Relaxed structures from a DFT study of the aqueous cleavage of the Ge-N bond of Ge(OH)3-NHGe(OH)3 (a cluster model of the oxidised surface of a nitride of Ge) by acid hydrolysis with H3O⁺; 3 further explicit waters

They can include metastable forms and fragments. Learned potentials proposed many of the starting structures.

The reactants' complex (2 Ge, 16 H, 1 N and 10 O atoms, charge +1, singlet), relaxed in B3LYP-D4 in a continuum of water:
29
pbc="F F F"
O 0.663 -2.325 -1.542
Ge 0.665 -0.57 -1.594
O -0.869 0.22 -1.931
O 1.77 0.052 -2.814
N 1.324 0.061 0.122
Ge 0.296 -0.061 1.767
O 0.12 -1.745 2.213
O 1.224 0.808 2.991
O -1.239 0.755 1.512
O -2.721 -0.796 -0.245
O 1.812 2.841 -0.143
O -1.234 -3.007 0.25
O -0.967 2.613 -0.356
H -0.021 -2.677 -0.909
H -1.621 -0.176 -1.411
H 2.652 -0.356 -2.779
H 2.215 -0.428 0.295
H -0.383 -2.276 1.537
H 2.06 0.367 3.22
H -1.158 1.529 0.869
H 1.575 1.075 0.004
H -2.412 -0.234 0.503
H -3.678 -0.659 -0.321
H 2.213 3.274 0.627
H 2.323 3.153 -0.908
H -1.658 -3.874 0.344
H -1.948 -2.351 0.058
H -0.988 1.941 -1.07
H -0.016 2.847 -0.288

The products' complex (2 Ge, 16 H, 1 N and 10 O atoms, charge +1, singlet), relaxed in B3LYP-D4 in a continuum of water:
29
pbc="F F F"
O 3.574 1.89 0.799
Ge 2.208 0.953 0.2
O 2.843 -0.591 -0.395
O 1.327 1.777 -1.059
N 1.015 0.576 1.662
Ge -2.316 1.041 0.031
O -2.703 -0.574 0.617
O -3.913 1.723 -0.323
O -1.206 1.056 -1.35
O 0.876 -2.403 -1.121
O -0.374 -1.834 1.219
O -0.99 -1.186 -2.725
O -1.402 2.037 1.204
H 3.333 2.791 1.073
H 3.483 -1.006 0.21
H 0.368 1.497 -1.146
H 0.587 -0.38 1.571
H -1.885 -1.084 0.857
H -3.864 2.619 -0.695
H -1.199 0.2 -1.879
H 1.498 0.633 2.567
H 0.045 -2.195 0.397
H 1.651 -1.816 -0.956
H 1.24 -3.268 -1.363
H 0.217 1.249 1.66
H -1.79 -1.733 -2.71
H -0.322 -1.687 -2.195
H -0.376 -2.557 1.864
H -1.925 2.273 1.988

An intermediate (2 Ge, 16 H, 1 N and 10 O atoms, charge +1, singlet), relaxed in B3LYP-D4 in a continuum of water:
29
pbc="F F F"
O 1.994 -2.22 -1.14
Ge 0.329 -1.896 -1.6
O 0.049 -0.317 -2.351
O -0.309 -3.178 -2.629
N -0.817 -1.974 -0.068
Ge -1.424 -0.271 0.868
O 0.202 -0.167 1.631
O -1.931 0.575 -0.612
O -2.673 -1.171 1.76
O -0.359 3.188 0.593
O -1.951 1.503 1.773
O 2.623 -0.113 0.413
O 1.326 1.726 -1.12
H 2.362 -1.488 -0.575
H 0.595 0.424 -1.963
H 0.157 -3.26 -3.478
H -1.672 -2.475 -0.346
H 0.266 0.565 2.266
H -1.404 0.302 -1.394
H -3.25 -0.594 2.287
H -0.369 -2.571 0.64
H 0.221 3.696 1.181
H 0.248 2.677 0.005
H -1.351 2.231 1.386
H -1.869 1.542 2.742
H 1.805 -0.181 0.966
H 3.372 -0.059 1.026
H 1.865 2.3 -1.686
H 1.966 1.206 -0.577
